Relaxed surfaces of BaTi2Sb2 (I4/mmm)

Miller indices refer to the conventional cell with roughly a = 4.4 Å, c = 14.8 Å. A slab's termination, or an adsorbate's site, needn't be the most stable one. Unless it was free, the lattice is the bulk crystal's, which may come from another functional.

A (001) slab (4 Ba, 8 Sb and 8 Ti atoms), relaxed in r2SCAN:
20
Lattice="6.1282 0 0 0 6.1282 0 0 0 30.8338" pbc="T T F"
Ba 0 0 8.41
Sb 3.064 0 9.826
Sb 0 3.064 9.826
Ti 1.527 1.527 11.652
Ti 4.601 1.527 11.652
Ti 1.527 4.601 11.652
Ti 4.601 4.601 11.652
Sb 3.064 3.064 13.437
Sb 0 0 13.478
Ba 3.064 0 15.416
Ba 0 3.064 15.416
Sb 0 0 17.398
Sb 3.064 3.064 17.355
Ti 1.538 1.538 19.183
Ti 4.59 1.538 19.183
Ti 1.538 4.59 19.183
Ti 4.59 4.59 19.183
Sb 3.064 0 21.008
Sb 0 3.064 21.008
Ba 3.064 3.064 22.422

A (001) slab (2 Ba, 4 Sb and 4 Ti atoms, net moment 0.2 μB), relaxed in r2SCAN with the first 5 atoms held:
10
Lattice="4.3333 0 0 0 4.3333 0 0 0 28.8768" pbc="T T F"
Ti 2.167 0 11.658
Ti 0 2.167 11.658
Sb 0 0 13.46
Ba 2.167 2.167 15.417
Sb 0 0 17.374
Ba 0 0 8.337
Sb 2.167 2.167 9.826
Ti 2.167 0 19.185
Ti 0 2.167 19.185
Sb 2.167 2.167 20.882

A (103) slab (8 Ba, 16 Sb and 16 Ti atoms), relaxed in r2SCAN:
40
Lattice="4.3333 0 0 0 19.8749 0 0 0 27.2723" pbc="T T F"
Sb 0 9.818 8.267
Sb 2.167 19.755 8.267
Ti 2.167 2.574 8.374
Ti 0 12.512 8.374
Sb 0 4.169 8.859
Ba 2.167 7.16 8.892
Sb 2.167 14.106 8.859
Ba 0 17.097 8.892
Ti 0 1.358 9.606
Ti 2.167 11.296 9.606
Ti 2.167 0.078 11.115
Ti 0 10.015 11.115
Sb 0 7.189 11.645
Sb 2.167 17.126 11.645
Ba 2.167 4.201 11.918
Ba 0 14.139 11.918
Sb 0 1.369 12.413
Sb 2.167 11.307 12.413
Ti 2.167 8.553 12.815
Ti 0 18.491 12.815
Ti 0 7.087 14.457
Ti 2.167 17.025 14.457
Sb 0 4.334 14.86
Sb 2.167 14.271 14.86
Ba 2.167 1.502 15.354
Ba 0 11.439 15.354
Sb 2.167 8.452 15.628
Sb 0 18.389 15.628
Ti 2.167 5.625 16.157
Ti 0 15.563 16.157
Ti 0 4.345 17.666
Ti 2.167 14.282 17.666
Sb 0 1.534 18.413
Ba 0 8.481 18.38
Sb 2.167 11.472 18.413
Ba 2.167 18.418 18.38
Ti 2.167 3.129 18.898
Ti 0 13.066 18.898
Sb 2.167 5.823 19.006
Sb 0 15.76 19.006
